Relaxed structures: P63mc AlN(10-10) on Cm InGa3N4(010) [wurtzite (11-20)]

4 cells of AlN(10-10) on 1 of InGa3N4(010), with [1-21-3] along [001]; the film is strained by +2.9% and −4.6% in the plane and +0.7% along its normal. The learned potential PET-MAD placed the film on the substrate, for up to three pairs of terminations. DFT then relaxed up to 6 Å on each side of the interface, with the rest of the substrate held and the rest of the film rigid, and the same atoms of each slab alone.

The interface (56 Al, 42 Ga, 14 In and 112 N atoms), relaxed in r2SCAN+rVV10:
224
Lattice="5.6767 0 0 0.0513 10.6655 0 0 0 53.76" pbc="T T F"
N 0.993 0.773 6.728
N 2.895 3.227 6.94
In 2.765 5.261 6.881
N 0.87 6.091 6.886
N 2.797 8.745 7.07
Ga 1.182 2.551 7.183
Ga 1.158 7.874 7.233
Ga 2.637 10.587 7.152
In 5.63 0.019 8.403
N 3.924 6.105 8.431
N 3.65 0.702 8.545
Ga 3.817 2.658 8.52
N 0.016 3.348 8.532
Ga 5.699 5.362 8.47
Ga 3.828 8.039 8.54
N 5.69 8.57 8.598
N 1.018 0.766 10.112
In 2.882 5.346 10.13
Ga 2.792 0.013 10.186
Ga 0.97 2.702 10.199
N 2.871 3.216 10.176
N 0.857 5.998 10.153
Ga 0.977 7.957 10.209
N 2.851 8.668 10.193
In 0.002 0 11.791
N 3.672 0.67 11.791
Ga 3.78 2.625 11.791
N 5.662 3.346 11.791
Ga 5.674 5.354 11.791
N 3.914 6.117 11.791
Ga 3.816 8.043 11.791
N 0.043 8.541 11.791
Ga 2.81 0.021 13.423
N 1.05 0.784 13.423
Ga 0.952 2.711 13.423
N 2.856 3.208 13.423
In 2.866 5.333 13.423
N 0.859 6.002 13.423
Ga 0.968 7.957 13.423
N 2.85 8.679 13.423
In 0.002 0 15.055
N 3.672 0.67 15.055
Ga 3.78 2.625 15.055
N 5.662 3.346 15.055
Ga 5.674 5.354 15.055
N 3.914 6.117 15.055
Ga 3.816 8.043 15.055
N 0.043 8.541 15.055
Ga 2.81 0.021 16.687
N 1.05 0.784 16.687
Ga 0.952 2.711 16.687
N 2.856 3.208 16.687
In 2.866 5.333 16.687
N 0.859 6.002 16.687
Ga 0.968 7.957 16.687
N 2.85 8.679 16.687
In 0.002 0 18.318
N 3.672 0.67 18.318
Ga 3.78 2.625 18.318
N 5.662 3.346 18.318
Ga 5.674 5.354 18.318
N 3.914 6.117 18.318
Ga 3.816 8.043 18.318
N 0.043 8.541 18.318
Ga 2.81 0.021 19.95
N 1.05 0.784 19.95
Ga 0.952 2.711 19.95
N 2.856 3.208 19.95
In 2.866 5.333 19.95
N 0.859 6.002 19.95
Ga 0.968 7.957 19.95
N 2.85 8.679 19.95
In 0.002 0 21.582
N 3.672 0.67 21.582
Ga 3.78 2.625 21.582
N 5.662 3.346 21.582
Ga 5.674 5.354 21.582
N 3.914 6.117 21.582
Ga 3.816 8.043 21.582
N 0.043 8.541 21.582
Ga 2.81 0.021 23.214
N 1.05 0.784 23.214
Ga 0.952 2.711 23.214
N 2.856 3.208 23.214
In 2.866 5.333 23.214
N 0.859 6.002 23.214
Ga 0.968 7.957 23.214
N 2.85 8.679 23.214
N 5.598 3.344 24.73
Ga 3.747 2.641 24.762
Ga 0.075 5.358 24.848
N 3.594 0.675 24.891
N 3.977 6.091 24.889
Ga 3.857 8.019 24.866
N 0.087 8.528 24.872
In 5.666 10.646 24.853
N 2.609 3.342 26.246
Ga 0.811 2.649 26.333
N 1.119 6.029 26.406
Ga 2.703 10.63 26.496
N 0.871 0.745 26.576
Ga 1.036 7.985 26.554
N 2.946 8.653 26.551
In 3.152 5.397 26.707
Ga 3.662 2.55 27.528
N 5.26 3.431 27.604
Ga 0.355 5.111 27.883
N 3.317 0.835 28.082
Ga 3.989 7.972 28.176
N 0.2 8.707 28.159
In 5.418 0.203 28.318
N 4.431 6.11 28.3
N 1.197 5.02 29.771
N 2.824 7.756 29.849
Al 2.864 0.597 29.942
Al 1.143 8.617 29.855
Al 5.258 6.022 30.042
N 0.101 2.133 30.052
Al 4.345 3.226 30.162
N 4.436 10.27 30.208
Al 1.314 3.314 30.729
Al 2.536 6.021 30.662
N 2.907 2.293 30.807
N 1.551 10.261 30.794
N 4.109 4.906 30.918
N 5.633 7.603 30.908
Al 4.057 8.663 30.938
Al 5.609 0.626 31.053
N 0.719 3.635 32.571
N 2.127 6.295 32.558
Al 2.006 9.96 32.638
Al 3.376 1.975 32.66
Al 4.774 4.649 32.672
Al 0.538 7.312 32.658
N 3.565 8.933 32.709
N 4.965 0.957 32.753
Al 1.947 4.667 33.526
N 2.116 0.951 33.556
Al 0.543 2.017 33.575
N 3.535 3.612 33.584
N 4.969 6.276 33.585
Al 3.363 7.291 33.56
N 0.739 8.952 33.568
Al 4.82 9.97 33.598
N 5.668 2.286 35.349
N 1.424 4.952 35.349
N 2.856 7.619 35.349
N 4.288 10.285 35.349
Al 2.643 0.648 35.359
Al 4.075 3.315 35.359
Al 5.507 5.981 35.359
Al 1.263 8.648 35.359
Al 5.481 0.648 36.272
N 2.83 2.286 36.282
Al 1.237 3.315 36.272
N 4.262 4.952 36.282
Al 2.669 5.981 36.272
N 5.694 7.619 36.282
Al 4.101 8.648 36.272
N 1.45 10.285 36.282
N 4.952 0.953 38.052
Al 3.359 1.982 38.062
N 0.708 3.619 38.052
Al 4.791 4.648 38.062
N 2.14 6.286 38.052
Al 0.547 7.314 38.062
N 3.572 8.952 38.052
Al 1.979 9.981 38.062
N 2.114 0.953 38.985
Al 0.521 1.982 38.976
N 3.546 3.619 38.985
Al 1.953 4.648 38.976
N 4.978 6.285 38.985
Al 3.385 7.314 38.976
N 0.733 8.952 38.985
Al 4.817 9.981 38.976
Al 2.643 0.648 40.766
N 5.668 2.286 40.756
Al 4.075 3.315 40.766
N 1.424 4.952 40.756
Al 5.507 5.981 40.766
N 2.856 7.619 40.756
Al 1.263 8.648 40.766
N 4.288 10.285 40.756
Al 5.481 0.648 41.68
N 2.83 2.286 41.689
Al 1.237 3.315 41.68
N 4.262 4.952 41.689
Al 2.669 5.981 41.68
N 5.694 7.619 41.689
Al 4.101 8.648 41.68
N 1.45 10.285 41.689
N 4.945 0.955 43.461
Al 3.35 1.988 43.476
N 0.701 3.621 43.461
Al 4.782 4.655 43.476
N 2.133 6.288 43.461
Al 0.537 7.321 43.476
N 3.565 8.954 43.461
Al 1.969 9.987 43.476
Al 0.534 1.975 44.341
Al 1.966 4.641 44.341
Al 3.398 7.308 44.341
Al 4.83 9.974 44.341
N 2.114 0.952 44.387
N 3.546 3.619 44.387
N 4.978 6.285 44.387
N 0.733 8.951 44.387
Al 2.62 0.667 46.249
N 5.636 2.29 46.173
Al 4.052 3.334 46.249
N 1.391 4.957 46.173
Al 5.484 6 46.249
N 2.823 7.623 46.173
Al 1.24 8.666 46.249
N 4.255 10.29 46.173
Al 5.591 0.583 46.839
Al 1.346 3.249 46.839
Al 2.778 5.915 46.839
Al 4.21 8.582 46.839
N 2.806 2.297 47.047
N 4.238 4.963 47.047
N 5.67 7.629 47.047
N 1.425 10.296 47.047

The strained slab of P63mc AlN(10-10) alone (56 Al and 56 N atoms), relaxed in r2SCAN+rVV10:
112
Lattice="5.6767 0 0 0.0513 10.6655 0 0 0 30.24" pbc="T T F"
N 5.631 2.295 6.574
N 1.387 4.962 6.574
N 2.819 7.628 6.574
N 4.251 10.295 6.574
Al 2.739 0.579 6.792
Al 4.171 3.246 6.792
Al 5.603 5.912 6.792
Al 1.359 8.578 6.792
Al 5.444 0.668 7.375
Al 1.199 3.335 7.375
Al 2.631 6.001 7.375
Al 4.063 8.668 7.375
N 2.783 2.288 7.464
N 4.215 4.954 7.464
N 5.647 7.621 7.464
N 1.402 10.287 7.464
N 4.937 0.951 9.241
N 0.692 3.618 9.241
N 2.124 6.284 9.241
N 3.556 8.95 9.241
Al 3.354 1.974 9.288
Al 4.786 4.64 9.288
Al 0.541 7.307 9.288
Al 1.973 9.973 9.288
N 2.093 0.951 10.178
Al 0.497 1.988 10.154
N 3.525 3.617 10.178
Al 1.929 4.655 10.154
N 4.957 6.283 10.178
Al 3.361 7.321 10.154
N 0.713 8.95 10.178
Al 4.793 9.987 10.154
N 5.654 2.284 11.949
N 1.409 4.95 11.949
N 2.841 7.617 11.949
N 4.273 10.283 11.949
Al 2.629 0.646 11.959
Al 4.061 3.313 11.959
Al 5.493 5.979 11.959
Al 1.248 8.645 11.959
Al 5.467 0.646 12.873
N 2.816 2.284 12.882
Al 1.222 3.313 12.873
N 4.248 4.95 12.882
Al 2.655 5.979 12.873
N 5.68 7.616 12.882
Al 4.087 8.645 12.873
N 1.435 10.283 12.882
N 4.938 0.951 14.653
Al 3.345 1.979 14.663
N 0.693 3.617 14.653
Al 4.777 4.646 14.663
N 2.125 6.283 14.653
Al 0.532 7.312 14.663
N 3.557 8.95 14.653
Al 1.964 9.978 14.663
N 2.1 0.95 15.586
Al 0.506 1.979 15.576
N 3.532 3.617 15.586
Al 1.938 4.646 15.576
N 4.964 6.283 15.586
Al 3.37 7.312 15.576
N 0.719 8.95 15.586
Al 4.803 9.979 15.576
Al 2.629 0.646 17.366
N 5.654 2.284 17.356
Al 4.061 3.313 17.366
N 1.409 4.95 17.356
Al 5.493 5.979 17.366
N 2.841 7.617 17.356
Al 1.248 8.645 17.366
N 4.273 10.283 17.356
Al 5.467 0.646 18.28
N 2.816 2.284 18.289
Al 1.222 3.313 18.28
N 4.248 4.95 18.289
Al 2.655 5.979 18.28
N 5.68 7.616 18.289
Al 4.087 8.645 18.28
N 1.435 10.283 18.289
N 4.931 0.953 20.062
Al 3.336 1.986 20.076
N 0.686 3.619 20.062
Al 4.768 4.652 20.076
N 2.118 6.285 20.062
Al 0.523 7.319 20.076
N 3.55 8.952 20.062
Al 1.955 9.985 20.076
Al 0.52 1.973 20.941
Al 1.952 4.639 20.941
Al 3.384 7.305 20.941
Al 4.816 9.972 20.941
N 2.1 0.95 20.988
N 3.532 3.616 20.988
N 4.964 6.282 20.988
N 0.719 8.949 20.988
Al 2.606 0.665 22.849
N 5.621 2.288 22.773
Al 4.038 3.331 22.849
N 1.377 4.954 22.773
Al 5.47 5.998 22.849
N 2.808 7.621 22.773
Al 1.225 8.664 22.849
N 4.24 10.287 22.773
Al 5.577 0.581 23.439
Al 1.332 3.247 23.439
Al 2.764 5.913 23.439
Al 4.196 8.58 23.439
N 2.791 2.294 23.648
N 4.223 4.961 23.648
N 5.655 7.627 23.648
N 1.411 10.293 23.648
